Relaxed structures from a DFT study of an O vacancy holding one H in amorphous In-Zn oxide (In:Zn = 2:1)

They can include metastable forms and reference structures, such as a clean host or a free molecule. Learned potentials proposed many of the starting structures, and made any amorphous part.

A periodic cell (HIn48O95Zn24, charge +1), relaxed in r2SCAN:
168
Lattice="13.0111 0 0 0 13.0111 0 0 0 13.0111" pbc="T T T"
O 4.931 6.228 0.122
In 1.765 9.659 0.088
O 8.212 6.482 0.221
In 12.081 8.093 0.164
Zn 1.643 6.391 0.315
O 5.647 8.947 0.332
O 7.888 2.726 0.386
O 4.176 3.547 0.47
In 11.921 4.004 0.536
O 11.046 1.925 0.708
In 2.079 12.805 0.828
In 2.096 3.12 0.888
O 12.711 5.968 0.905
Zn 6.008 2.989 1.116
O 2.69 8.02 1.07
In 6.468 7.131 1.349
O 3.103 11.075 1.269
O 6.792 11.269 1.282
O 0.083 12.613 1.323
Zn 6.658 0.173 1.418
O 9.945 4.479 1.357
Zn 4.965 10.4 1.383
O 10.643 11.137 1.359
O 0.314 9.412 1.575
In 9.292 9.492 1.613
O 10.762 8.02 1.731
O 6.4 4.857 1.845
O 2.211 5.088 1.803
In 9.283 2.461 1.937
In 9.53 6.394 1.976
O 2.434 1.425 2.077
O 0.218 3.254 2.076
In 4.255 5.31 2.084
O 8.341 0.606 2.497
In 12.376 1.341 2.457
O 5.897 1.604 2.637
O 8.058 7.869 2.593
Zn 9.608 12.242 2.602
Zn 0.403 5.286 2.744
Zn 1.588 8.289 2.685
In 12.402 10.926 2.725
O 4.991 7.122 2.874
O 4.993 10.354 3.311
Zn 3.038 11.139 3.306
In 3.988 1.875 3.381
O 9.05 10.494 3.485
O 11.302 12.601 3.488
O 10.691 2.261 3.552
O 8.243 3.397 3.716
Zn 6.602 4.562 3.717
In 7.01 10.567 3.689
O 4.581 3.958 3.842
O 0.748 6.969 3.835
O 1.092 11.683 3.869
O 9.96 6.143 4.019
O 2.546 9.329 4.004
O 3.713 12.893 4.172
In 7.349 1.475 4.313
O 12.004 9.395 4.275
O 12.29 4.784 4.407
In 4.593 8.537 4.355
In 10.249 4.088 4.508
O 12.973 1.436 4.602
In 11.712 7.247 4.648
Zn 8.174 7.403 4.611
O 2.546 2.358 4.873
O 6.75 12.274 4.918
O 6.834 8.841 4.997
In 1.727 0.396 5.1
In 10.855 0.748 5.114
Zn 10.292 9.909 5.13
In 0.666 3.387 5.17
O 7.013 5.825 5.157
In 1.06 10.197 5.366
In 1.861 6.791 5.675
O 8.85 1.042 5.759
O 6.31 2.608 5.825
O 3.963 7.183 5.822
O 9.783 8.068 5.835
In 4.706 12.008 5.796
In 3.928 3.76 5.911
O 2.038 4.794 6.027
O 4.631 9.983 6.149
O 9.932 11.419 6.207
O 2.47 11.83 6.291
O 9.622 3.696 6.463
In 7.593 4.253 6.472
O 12.696 6.967 6.564
O 1.695 8.659 6.613
Zn 5.736 6.535 6.654
In 8.067 12.258 6.661
Zn 6.392 9.361 6.818
O 12.598 10.325 6.835
O 11.256 0.707 7.14
H 1.224 1.014 7.077
O 12.752 3.366 7.059
O 5.123 4.796 7.321
O 3.898 2.227 7.376
O 5.79 12.85 7.41
In 3.551 8.69 7.567
In 12.558 5.252 7.711
In 9.423 7.185 7.691
Zn 0.039 8.643 7.7
In 11.383 11.674 7.726
O 7.69 6.036 7.775
In 5.868 1.918 7.868
In 9.51 2.023 7.874
O 7.315 10.628 7.902
O 5.528 8.045 8.012
In 12.779 1.637 8.268
In 2.229 12.111 8.3
O 7.57 3.137 8.384
O 10.699 5.764 8.424
O 8.514 0.224 8.502
O 2.663 6.873 8.564
Zn 3.916 5.388 8.749
O 3.019 10.29 8.818
O 0.247 12.413 8.87
Zn 2.98 2.16 9.019
In 6.363 12.099 9.307
O 11.024 2.215 9.39
O 9.533 8.436 9.376
Zn 8.123 9.716 9.396
In 7.143 4.946 9.515
O 3.241 0.314 9.593
O 0.051 8.927 9.581
O 10.828 11.133 9.649
O 1.109 2.321 9.715
O 0.088 5.556 9.782
O 5.938 1.1 9.964
O 3.457 3.825 10.004
Zn 5.361 7.846 9.984
O 5.357 5.902 10.076
Zn 9.401 12.395 10.123
In 1.662 7.459 10.289
Zn 11.183 9.067 10.338
In 10.975 5.585 10.452
In 12.989 11.146 10.512
O 7.833 11.31 10.583
In 1.434 4.203 10.659
O 8.768 5.666 10.674
O 6.963 8.652 10.677
Zn 3.505 10.387 10.655
O 3.63 8.444 10.923
O 5.13 11.404 11.056
O 6.708 3.83 11.314
In 4.353 0.398 11.366
O 9.094 0.851 11.355
Zn 0.906 1.261 11.354
In 7.255 1.761 11.504
In 10.899 1.817 11.484
In 8.685 7.67 11.481
O 12.313 0.16 11.556
O 2.457 5.737 11.65
O 10.862 7.391 11.552
O 1.854 11.117 11.63
In 4.56 4.739 11.699
O 10.681 3.978 11.767
O 11.968 10.112 12.031
O 0.874 7.954 12.138
In 6.854 10.315 12.191
O 2.582 1.067 12.305
O 0.633 3.183 12.333
In 8.512 4.533 12.524
Zn 4.105 7.88 12.701
O 8.678 9.386 12.696
O 5.814 0.929 12.808
Zn 11.712 11.891 12.966

A periodic cell (HIn48O95Zn24, charge +1), relaxed in HSE06:
168
Lattice="13.0111 0 0 0 13.0111 0 0 0 13.0111" pbc="T T T"
O 4.921 6.231 0.131
In 12.072 8.113 0.138
In 1.744 9.675 0.098
O 8.197 6.475 0.223
Zn 1.633 6.398 0.32
O 5.666 8.94 0.342
O 7.897 2.739 0.378
O 4.152 3.568 0.441
In 11.926 4.001 0.517
O 11.038 1.935 0.699
In 2.097 3.148 0.903
O 12.71 5.958 0.901
In 2.088 12.834 0.888
Zn 5.986 2.978 1.085
O 2.662 8.042 1.069
O 6.744 11.335 1.121
O 9.949 4.489 1.326
O 3.098 11.095 1.274
Zn 6.664 0.209 1.39
In 6.464 7.127 1.354
Zn 4.991 10.433 1.364
O 10.649 11.132 1.387
O 0.092 12.634 1.355
O 0.299 9.443 1.578
In 9.292 9.489 1.612
O 10.743 8.017 1.671
O 2.219 5.096 1.822
In 9.284 2.474 1.92
O 6.37 4.842 1.852
O 0.214 3.243 2.046
In 9.54 6.393 1.96
O 2.484 1.465 2.078
In 4.259 5.305 2.087
In 12.361 1.356 2.445
O 8.348 0.621 2.487
O 8.068 7.839 2.597
Zn 9.599 12.239 2.622
O 5.902 1.605 2.656
Zn 0.393 5.284 2.743
Zn 1.56 8.314 2.692
In 12.393 10.931 2.759
O 4.987 7.114 2.872
O 5.043 10.323 3.289
Zn 3.065 11.138 3.304
In 4.006 1.871 3.412
O 10.7 2.275 3.534
O 9.003 10.486 3.465
O 11.292 12.605 3.51
O 8.268 3.395 3.699
Zn 6.601 4.53 3.718
O 0.735 6.978 3.844
In 7.006 10.515 3.809
O 4.575 3.943 3.863
O 1.089 11.68 3.894
O 10.015 6.13 3.987
O 2.555 9.345 3.999
O 3.72 12.879 4.189
In 7.386 1.479 4.303
In 4.577 8.529 4.339
O 11.955 9.375 4.256
O 12.314 4.743 4.407
In 10.265 4.091 4.497
O 12.988 1.444 4.586
Zn 8.177 7.369 4.611
In 11.718 7.251 4.662
O 2.553 2.341 4.895
O 6.82 8.791 5.042
O 6.748 12.245 4.965
In 1.727 0.397 5.098
In 10.89 0.799 5.101
In 0.678 3.376 5.199
O 7.032 5.791 5.163
Zn 10.284 9.876 5.155
In 1.12 10.227 5.399
O 8.883 0.988 5.717
In 1.851 6.783 5.662
O 6.37 2.587 5.832
O 3.944 7.192 5.804
O 9.776 8.015 5.845
In 4.702 12.014 5.825
In 3.917 3.769 5.919
O 2.046 4.796 6.007
O 4.613 9.986 6.125
O 9.89 11.314 6.297
O 2.466 11.86 6.316
O 9.623 3.657 6.439
In 7.606 4.244 6.486
Zn 5.726 6.529 6.627
O 12.701 6.945 6.566
O 1.699 8.646 6.598
In 8.08 12.249 6.674
Zn 6.354 9.368 6.845
O 12.615 10.326 6.809
O 11.276 0.682 7.118
H 1.22 1.028 7.084
O 12.766 3.373 7.079
O 5.105 4.812 7.302
O 3.93 2.262 7.39
O 5.754 12.855 7.432
In 3.544 8.678 7.559
In 12.541 5.248 7.725
In 9.415 7.173 7.706
Zn 0.049 8.644 7.69
In 11.401 11.659 7.714
O 7.701 6.014 7.787
In 5.887 1.911 7.863
In 9.52 2.013 7.863
O 7.276 10.642 7.914
O 5.505 8.03 8.008
In 12.778 1.631 8.27
In 2.241 12.115 8.328
O 7.573 3.142 8.385
O 10.693 5.763 8.433
O 8.513 0.247 8.473
O 2.663 6.894 8.588
Zn 3.92 5.397 8.752
O 3.061 10.301 8.789
O 0.261 12.395 8.874
Zn 2.98 2.177 9.017
In 6.331 12.093 9.312
O 11.018 2.173 9.375
O 9.525 8.442 9.358
Zn 8.113 9.721 9.394
In 7.154 4.944 9.525
O 3.243 0.334 9.596
O 0.051 8.919 9.572
O 10.836 11.152 9.633
O 1.099 2.325 9.716
O 0.066 5.529 9.78
O 5.949 1.096 9.959
O 3.436 3.849 10.013
Zn 5.365 7.838 9.988
O 5.369 5.891 10.081
Zn 9.381 12.406 10.1
In 1.681 7.476 10.312
Zn 11.181 9.067 10.314
In 10.972 5.591 10.456
In 12.969 11.153 10.517
Zn 3.497 10.38 10.644
O 7.819 11.317 10.566
In 1.425 4.208 10.659
O 8.772 5.672 10.686
O 6.972 8.649 10.681
O 3.639 8.445 10.938
O 5.116 11.422 11.039
O 9.085 0.876 11.331
O 6.729 3.836 11.309
In 4.359 0.406 11.365
Zn 0.921 1.263 11.359
In 7.254 1.779 11.488
In 10.892 1.811 11.475
O 10.853 7.397 11.537
In 8.681 7.671 11.496
O 12.309 0.171 11.572
O 2.433 5.753 11.644
O 1.832 11.061 11.597
O 10.705 3.97 11.747
In 4.536 4.768 11.698
O 11.953 10.122 12.025
O 0.861 7.97 12.14
In 6.863 10.322 12.183
O 2.582 0.996 12.311
O 0.667 3.189 12.337
In 8.511 4.538 12.522
Zn 4.108 7.899 12.734
O 8.671 9.379 12.706
O 5.795 1.016 12.794
Zn 11.724 11.887 12.99

A periodic cell (HIn48O95Zn24, charge +1), relaxed in r2SCAN:
168
Lattice="13.0111 0 0 0 13.0111 0 0 0 13.0111" pbc="T T T"
In 1.768 9.661 0.05
O 4.908 6.231 0.134
O 8.188 6.49 0.235
In 12.061 8.094 0.166
Zn 1.625 6.39 0.322
O 5.652 8.933 0.306
O 7.879 2.752 0.403
O 4.14 3.537 0.477
In 11.915 4.065 0.586
O 11.025 1.961 0.743
In 2.06 3.079 0.899
In 2.045 12.8 0.92
O 12.699 6.025 0.963
Zn 5.968 2.956 1.119
O 2.683 8.025 1.056
O 3.102 11.059 1.233
O 6.75 11.306 1.171
Zn 4.97 10.411 1.333
O 10.601 11.18 1.291
O 0.028 12.645 1.271
Zn 6.656 0.184 1.439
O 9.935 4.504 1.409
In 6.437 7.131 1.361
O 0.298 9.403 1.521
In 9.251 9.522 1.611
O 10.721 8.053 1.724
O 2.188 5.075 1.804
O 6.356 4.828 1.857
In 9.256 2.493 1.96
In 9.502 6.425 1.996
O 0.195 3.262 2.143
In 4.224 5.284 2.085
O 2.377 1.415 2.186
In 12.309 1.354 2.449
O 8.318 0.638 2.519
O 8.016 7.875 2.621
In 12.341 10.924 2.612
Zn 9.587 12.261 2.597
O 5.853 1.575 2.684
Zn 1.559 8.291 2.658
Zn 0.414 5.276 2.778
O 4.969 7.086 2.897
O 5.006 10.306 3.263
Zn 3.052 11.006 3.305
O 8.989 10.544 3.43
In 3.961 1.838 3.463
O 11.308 12.611 3.453
O 10.636 2.241 3.587
O 8.212 3.431 3.749
Zn 6.56 4.589 3.733
In 6.991 10.555 3.736
O 1.114 11.555 3.661
O 0.713 6.973 3.827
O 4.529 3.928 3.864
O 9.952 6.142 4.033
O 2.509 9.249 4.045
O 12.008 9.382 4.195
O 3.652 12.769 4.23
In 7.346 1.513 4.338
In 4.57 8.527 4.348
In 10.24 4.082 4.518
O 12.279 4.761 4.472
O 12.929 1.437 4.606
In 11.7 7.206 4.636
Zn 8.14 7.445 4.632
In 1.624 0.262 4.85
O 6.785 12.305 4.926
O 2.538 2.22 5.01
O 6.756 8.854 5.047
In 10.833 0.686 5.141
In 0.693 3.353 5.152
O 6.976 5.862 5.166
In 0.787 10.134 5.303
Zn 10.494 9.881 5.44
In 1.842 6.828 5.66
O 8.845 1.133 5.819
O 6.282 2.664 5.84
O 9.748 8.074 5.845
In 3.933 3.773 5.94
O 2.069 4.811 5.895
O 3.932 7.249 5.867
In 4.83 12.147 5.869
O 10.069 11.64 6.084
O 4.538 10.128 6.165
O 1.053 11.979 6.373
O 9.63 3.769 6.495
In 7.591 4.312 6.473
O 12.709 6.889 6.55
O 1.6 8.72 6.608
Zn 5.718 6.594 6.691
In 8.155 12.304 6.684
Zn 6.308 9.456 6.846
O 12.11 9.946 6.784
H 3.45 12.933 6.94
O 12.952 3.299 7.133
O 11.304 0.799 7.186
O 5.109 4.851 7.342
O 6.029 12.962 7.433
O 3.916 2.318 7.484
In 3.479 8.739 7.546
In 11.636 11.744 7.639
In 12.549 5.189 7.71
In 9.43 7.193 7.707
Zn 12.989 8.518 7.732
O 7.667 6.091 7.789
In 5.89 2 7.904
In 9.474 2.08 7.884
O 7.386 10.653 7.867
O 5.466 8.128 8.021
In 2.276 12.174 8.118
O 7.577 3.198 8.394
O 10.709 5.766 8.423
In 12.626 1.733 8.478
O 2.633 6.9 8.547
O 8.58 0.249 8.56
Zn 3.892 5.417 8.774
O 2.922 10.353 8.77
O 0.326 12.575 8.907
Zn 2.993 2.187 9.096
In 6.52 12.194 9.332
O 9.55 8.449 9.384
Zn 8.136 9.724 9.381
O 10.912 2.392 9.463
In 7.124 4.996 9.533
O 10.938 11.189 9.549
O 0.07 8.938 9.581
O 2.97 0.334 9.807
O 1.099 2.334 9.75
O 0.073 5.519 9.778
O 5.914 1.144 9.999
Zn 5.341 7.893 9.985
O 3.439 3.854 10.051
O 5.336 5.943 10.095
Zn 9.523 12.407 10.132
In 1.673 7.462 10.302
Zn 11.187 9.055 10.337
In 13.002 11.098 10.445
In 10.972 5.56 10.456
O 6.97 8.672 10.65
Zn 3.496 10.466 10.589
O 7.926 11.315 10.588
In 1.408 4.201 10.732
O 8.762 5.684 10.674
O 3.614 8.517 10.913
Zn 1.218 0.798 11.026
O 5.157 11.451 10.992
O 6.709 3.846 11.315
In 4.373 0.42 11.421
O 9.148 0.86 11.381
O 12.361 0.181 11.496
In 7.302 1.782 11.523
In 8.684 7.676 11.487
In 10.965 1.842 11.559
O 2.458 5.788 11.641
O 10.86 7.374 11.551
O 1.83 11.13 11.587
In 4.552 4.747 11.717
O 10.653 4.007 11.825
O 11.934 10.112 11.984
O 0.852 7.962 12.127
In 6.861 10.328 12.166
O 2.59 1.067 12.408
O 0.588 3.337 12.421
In 8.514 4.551 12.536
Zn 4.097 7.885 12.679
O 8.668 9.381 12.691
O 5.835 0.994 12.834
Zn 11.699 11.907 12.885

A periodic cell (HIn48O95Zn24, charge +1), relaxed in HSE06:
168
Lattice="13.0111 0 0 0 13.0111 0 0 0 13.0111" pbc="T T T"
O 4.905 6.236 0.141
In 1.738 9.675 0.063
O 8.185 6.481 0.239
In 12.061 8.091 0.158
Zn 1.622 6.394 0.324
O 5.673 8.929 0.327
O 7.888 2.773 0.4
O 4.119 3.565 0.454
In 11.925 4.056 0.567
O 11.019 1.967 0.736
In 2.063 3.108 0.911
In 2.051 12.826 0.949
O 12.698 6.014 0.957
O 6.671 11.384 1.016
Zn 5.951 2.965 1.097
O 2.657 8.046 1.052
O 3.081 11.075 1.238
Zn 4.976 10.439 1.32
O 10.619 11.162 1.303
O 0.04 12.664 1.295
Zn 6.651 0.226 1.41
O 9.948 4.511 1.387
In 6.44 7.121 1.368
O 0.276 9.415 1.528
In 9.252 9.509 1.593
O 10.707 8.046 1.685
O 2.196 5.083 1.822
O 6.327 4.823 1.874
In 9.259 2.508 1.951
In 9.516 6.416 1.996
O 0.189 3.25 2.116
In 4.225 5.287 2.088
O 2.423 1.449 2.169
In 12.293 1.363 2.447
O 8.317 0.659 2.502
O 8.032 7.83 2.627
In 12.335 10.931 2.634
Zn 9.572 12.262 2.57
O 5.853 1.586 2.702
Zn 1.539 8.305 2.667
Zn 0.405 5.265 2.777
O 4.965 7.086 2.891
O 5.03 10.291 3.248
O 8.902 10.562 3.342
Zn 3.06 11.016 3.303
In 3.969 1.841 3.481
O 11.286 12.611 3.452
O 10.638 2.242 3.583
O 8.233 3.433 3.735
Zn 6.555 4.561 3.745
O 1.099 11.555 3.674
O 0.709 6.968 3.839
In 6.969 10.533 3.827
O 4.516 3.919 3.886
O 10.008 6.131 4.021
O 2.514 9.265 4.034
O 12.02 9.372 4.227
O 3.656 12.772 4.238
In 7.37 1.521 4.327
In 4.552 8.525 4.326
In 10.255 4.075 4.518
O 12.3 4.72 4.473
O 12.938 1.426 4.592
Zn 8.142 7.429 4.634
In 11.718 7.199 4.655
In 1.63 0.26 4.849
O 2.532 2.212 5.017
O 6.772 12.295 4.957
In 10.84 0.682 5.131
O 6.744 8.825 5.071
In 0.691 3.331 5.183
O 6.993 5.842 5.176
In 0.81 10.144 5.312
Zn 10.545 9.84 5.532
In 1.836 6.808 5.657
O 8.861 1.101 5.792
O 6.33 2.658 5.841
O 3.914 7.26 5.843
In 3.915 3.776 5.947
O 2.06 4.802 5.905
O 9.755 8.042 5.875
In 4.814 12.157 5.895
O 10.051 11.602 6.114
O 4.538 10.137 6.155
O 1.149 11.967 6.363
O 9.623 3.743 6.48
In 7.599 4.308 6.487
O 12.71 6.871 6.562
O 1.603 8.7 6.582
Zn 5.703 6.588 6.663
In 8.152 12.302 6.689
O 12.156 9.987 6.812
Zn 6.286 9.46 6.864
H 3.479 12.962 6.974
O 12.939 3.298 7.148
O 11.328 0.786 7.163
O 5.083 4.865 7.32
O 6.035 12.964 7.442
O 3.942 2.337 7.489
In 3.474 8.735 7.526
In 12.537 5.181 7.725
In 9.424 7.171 7.73
Zn 0.006 8.523 7.733
In 11.593 11.751 7.67
O 7.677 6.067 7.805
In 5.905 1.994 7.892
In 9.477 2.073 7.871
O 7.376 10.657 7.869
O 5.446 8.114 8.009
In 2.285 12.169 8.133
O 7.575 3.197 8.394
O 10.705 5.755 8.434
O 8.596 0.256 8.536
In 12.622 1.724 8.482
O 2.634 6.925 8.57
O 2.942 10.348 8.747
Zn 3.894 5.427 8.775
O 0.321 12.554 8.896
Zn 3 2.199 9.096
In 6.502 12.192 9.332
O 9.551 8.448 9.373
Zn 8.137 9.725 9.381
O 10.9 2.336 9.453
In 7.137 4.989 9.545
O 0.077 8.938 9.583
O 10.929 11.2 9.565
O 1.093 2.335 9.741
O 2.975 0.345 9.794
O 0.048 5.482 9.777
O 5.925 1.141 9.993
Zn 5.346 7.883 9.978
O 3.421 3.874 10.055
O 5.347 5.929 10.095
Zn 9.495 12.42 10.134
In 1.712 7.493 10.328
Zn 11.193 9.045 10.337
In 12.994 11.093 10.44
In 10.972 5.567 10.463
Zn 3.488 10.46 10.579
O 7.907 11.317 10.573
In 1.403 4.207 10.725
O 8.768 5.691 10.684
O 6.978 8.664 10.651
O 3.633 8.518 10.93
Zn 1.218 0.809 11.028
O 5.145 11.466 10.959
O 6.73 3.856 11.313
In 4.379 0.422 11.41
O 9.125 0.881 11.378
O 12.356 0.191 11.503
In 7.29 1.805 11.517
In 8.679 7.673 11.501
In 10.946 1.832 11.557
O 2.443 5.801 11.633
O 10.853 7.374 11.55
O 1.814 11.086 11.565
In 4.53 4.776 11.716
O 10.669 3.999 11.808
O 11.942 10.115 11.98
O 0.845 7.972 12.129
In 6.856 10.327 12.15
O 2.6 1.014 12.4
O 0.622 3.355 12.424
In 8.526 4.554 12.533
Zn 4.104 7.907 12.717
O 8.655 9.378 12.689
O 5.809 1.073 12.817
Zn 11.723 11.899 12.898

A periodic cell (HIn48O95Zn24, charge +1), relaxed in r2SCAN:
168
Lattice="13.0111 0 0 0 13.0111 0 0 0 13.0111" pbc="T T T"
In 1.76 9.666 0.031
O 4.924 6.226 0.123
In 12.069 8.095 0.142
O 8.223 6.499 0.211
Zn 1.635 6.399 0.325
O 5.686 8.927 0.303
O 7.921 2.736 0.367
O 4.156 3.551 0.462
In 11.918 4.029 0.548
O 11.036 1.941 0.718
In 2.091 3.115 0.914
O 12.708 5.978 0.921
In 2.107 12.8 0.972
Zn 6.005 2.972 1.079
O 2.68 8.029 1.054
O 3.117 11.032 1.207
O 6.77 11.314 1.152
In 6.472 7.124 1.342
Zn 4.998 10.416 1.315
O 10.623 11.16 1.301
O 0.069 12.647 1.261
Zn 6.678 0.189 1.422
O 9.945 4.484 1.374
O 0.305 9.409 1.513
In 9.268 9.504 1.604
O 10.748 8.04 1.706
O 6.406 4.834 1.821
O 2.203 5.086 1.812
In 9.277 2.479 1.954
In 9.539 6.403 1.977
O 0.198 3.259 2.09
In 4.254 5.291 2.07
O 2.384 1.455 2.174
O 8.348 0.623 2.506
In 12.342 1.348 2.456
O 5.918 1.62 2.638
O 8.055 7.847 2.604
In 12.377 10.931 2.617
Zn 9.604 12.241 2.602
Zn 1.557 8.3 2.662
Zn 0.403 5.261 2.772
O 5.003 7.083 2.878
O 5.024 10.277 3.235
Zn 3.073 10.975 3.295
In 4.021 1.867 3.402
O 8.999 10.521 3.427
O 11.335 12.606 3.436
O 10.677 2.216 3.584
O 8.247 3.416 3.732
Zn 6.6 4.577 3.699
In 6.996 10.549 3.741
O 1.168 11.567 3.702
O 4.579 3.952 3.836
O 0.694 6.966 3.81
O 10.004 6.102 4.001
O 2.508 9.234 4.048
O 3.757 12.808 4.014
O 12.011 9.398 4.193
In 7.363 1.498 4.319
In 4.575 8.513 4.333
In 10.268 4.053 4.521
O 12.314 4.71 4.477
O 12.995 1.397 4.624
In 11.702 7.213 4.645
Zn 8.147 7.414 4.606
In 1.738 0.283 4.839
O 2.589 2.273 4.932
O 6.763 12.305 4.913
O 6.789 8.826 5.02
In 10.868 0.645 5.145
O 6.993 5.839 5.149
In 0.73 3.332 5.176
Zn 10.439 9.849 5.396
In 0.705 10.188 5.351
In 1.834 6.845 5.645
O 8.861 1.107 5.788
O 6.297 2.63 5.827
O 3.921 7.228 5.848
O 9.745 8.021 5.8
In 4.719 12.114 5.786
In 3.943 3.775 5.911
O 2.073 4.82 5.925
O 10.016 11.603 6.049
O 4.59 10.064 6.1
H 0.125 11.891 6.051
O 2.691 12.35 6.408
O 9.632 3.749 6.489
In 7.587 4.286 6.465
O 12.751 6.855 6.539
O 1.583 8.783 6.605
In 8.106 12.289 6.643
Zn 5.736 6.582 6.665
Zn 6.332 9.432 6.816
O 11.963 9.787 6.844
O 11.266 0.758 7.2
O 12.975 3.239 7.154
O 5.122 4.841 7.315
O 3.898 2.294 7.431
O 5.845 12.891 7.419
In 3.503 8.743 7.494
In 11.55 11.656 7.6
In 12.56 5.143 7.68
In 9.441 7.19 7.688
O 7.685 6.072 7.774
Zn 12.992 8.464 7.756
O 7.377 10.644 7.846
In 5.865 1.947 7.883
In 9.461 2.048 7.852
O 5.485 8.1 7.993
O 7.557 3.172 8.378
O 10.73 5.765 8.39
In 2.372 12.157 8.369
O 8.504 0.239 8.51
In 12.627 1.654 8.487
O 2.634 6.918 8.528
Zn 3.899 5.435 8.728
O 0.332 12.478 8.747
O 3.101 10.319 8.803
Zn 2.998 2.204 9.069
In 6.452 12.156 9.304
O 10.898 2.336 9.448
O 9.568 8.453 9.362
Zn 8.133 9.708 9.352
In 7.131 4.978 9.512
O 0.111 8.949 9.586
O 10.935 11.213 9.557
O 3.245 0.39 9.706
O 1.108 2.279 9.759
O 0.069 5.498 9.752
O 5.953 1.125 9.984
O 3.432 3.876 10.006
Zn 5.359 7.877 9.958
O 5.341 5.929 10.065
Zn 9.469 12.396 10.079
In 1.697 7.484 10.295
Zn 11.223 9.079 10.305
In 10.976 5.571 10.426
In 13.005 11.188 10.452
O 7.9 11.296 10.543
O 6.983 8.656 10.636
In 1.418 4.21 10.68
O 8.775 5.674 10.655
Zn 3.56 10.394 10.656
O 3.642 8.457 10.929
O 5.176 11.432 11.047
O 6.705 3.856 11.312
In 4.384 0.408 11.435
O 9.094 0.814 11.36
Zn 0.947 1.25 11.446
O 12.304 0.2 11.487
In 7.281 1.787 11.496
In 10.856 1.839 11.538
O 10.88 7.388 11.517
In 8.706 7.68 11.461
O 1.859 11.092 11.532
O 2.445 5.758 11.65
In 4.55 4.76 11.693
O 10.679 4.005 11.791
O 11.969 10.139 11.972
O 0.862 7.947 12.126
In 6.886 10.325 12.155
O 2.6 1.039 12.416
O 0.637 3.181 12.352
In 8.513 4.556 12.524
Zn 4.114 7.891 12.715
O 8.698 9.386 12.674
O 5.827 1.018 12.836
Zn 11.697 11.905 12.901
